Relaxed crystal structures

Tb2O2Se (P-3m1), relaxed in PBE:
{"group": "P-3m1", "cell": {"a": 3.871, "c": 6.866}, "sites": [["Tb", "2d", "1/3", "2/3", 0.2907], ["O", "2d", "1/3", "2/3", 0.6257], ["Se", "1a", 0, 0, 0]]}

Ac2O2Se (P21/m), relaxed in PBE:
{"group": "P2_1/m", "cell": {"a": 8.366, "b": 4.332, "c": 7.106, "beta": 106.86}, "sites": [["Ac", "2e", 0.9155, 0.25, 0.6851], ["Ac", "2e", 0.4275, 0.25, 0.6896], ["Se", "2e", 0.2624, 0.25, 0.0554], ["O", "2e", 0.1234, 0.25, 0.4994], ["O", "2e", 0.6228, 0.25, 0.483]]}

Bi2O2Se (I4/mmm), relaxed in PBE:
{"group": "I4/mmm", "cell": {"a": 3.926, "c": 12.408}, "sites": [["Bi", "4e", 0, 0, 0.3527], ["O", "4d", 0, 0.5, 0.25], ["Se", "2a", 0, 0, 0]]}
